Relaxed surfaces of GaP (F-43m)

Miller indices refer to the conventional cell with roughly a = 5.5 Å. A slab's termination, or an adsorbate's site, needn't be the most stable one. Unless it was free, the lattice is the bulk crystal's, which may come from another functional.

A (110) slab (8 Ga and 8 P atoms), relaxed in r2SCAN:
16
Lattice="3.8551 0 0 0 5.452 0 0 0 27.4329" pbc="T T F"
P 1.928 1.44 6.779
Ga 0 0.315 7.393
Ga 1.928 2.65 8.821
P 0 4.012 8.912
P 1.928 1.313 10.803
Ga 0 5.393 10.853
Ga 1.928 2.662 12.737
P 0 4.024 12.767
P 1.928 1.298 14.666
Ga 0 5.388 14.696
Ga 1.928 2.667 16.58
P 0 4.039 16.63
P 1.928 1.286 18.521
Ga 0 5.376 18.612
Ga 1.928 3.041 20.04
P 0 4.166 20.654

A (311) slab (18 Ga and 18 P atoms), relaxed in r2SCAN with the first 12 atoms held:
36
Lattice="6.6773 0 0 2.2258 7.382 0 0 0 27.5016" pbc="T T F"
Ga 4.452 0.671 11.901
Ga 5.564 4.362 11.901
P 2.226 1.342 12.312
P 3.339 5.033 12.312
Ga 2.226 3.355 13.545
Ga 3.339 7.046 13.545
P 5.564 0.336 13.956
P 6.677 4.027 13.956
Ga 5.564 2.349 15.189
Ga 6.677 6.04 15.189
P 3.339 3.02 15.6
P 4.452 6.711 15.6
P 4.266 0.7 7.183
P 5.368 4.438 7.194
Ga 7.197 3.132 7.449
Ga 6.511 0.764 7.469
Ga 4.376 2.691 8.47
Ga 5.628 6.36 8.502
P 2.196 3.384 9.064
P 3.365 7.025 9.051
Ga 2.18 5.403 10.249
Ga 1.087 1.674 10.28
P 5.515 2.361 10.656
P 6.64 6.053 10.671
Ga 2.241 1.347 16.777
Ga 3.317 5.029 16.82
P 6.694 2.039 17.188
P 7.78 5.678 17.375
Ga 5.768 0.369 18.51
Ga 6.687 3.918 18.594
P 3.503 0.974 18.826
P 4.389 4.708 19.003
Ga 2.929 3.012 19.73
Ga 4.159 6.935 19.725
P 6.88 0.751 20.633
P 7.51 2.926 20.654

A (331) slab (12 Ga and 12 P atoms), relaxed in r2SCAN with the first 8 atoms held:
24
Lattice="3.8551 0 0 1.9276 8.402 0 0 0 28.0111" pbc="T T F"
P 3.855 5.307 11.973
Ga 1.928 3.98 12.286
P 0 0 13.224
Ga 3.855 7.075 13.537
P 1.928 3.095 14.475
Ga 3.855 1.769 14.787
P 3.855 6.191 15.725
Ga 1.928 4.864 16.038
P 1.928 1.425 6.807
Ga 3.855 0.487 7.653
P 3.855 4.495 8.085
Ga 1.928 3.191 8.413
P 1.928 7.5 9.53
Ga 3.855 6.129 9.702
P 1.928 2.25 10.705
Ga 3.855 0.926 11.022
P 3.855 0.906 17.027
Ga 3.855 7.966 17.242
P 1.928 3.948 18.252
Ga 3.855 2.632 18.645
Ga 1.928 5.807 19.597
P 3.855 7.074 19.557
Ga 1.928 0.751 20.608
P 3.855 1.971 20.942
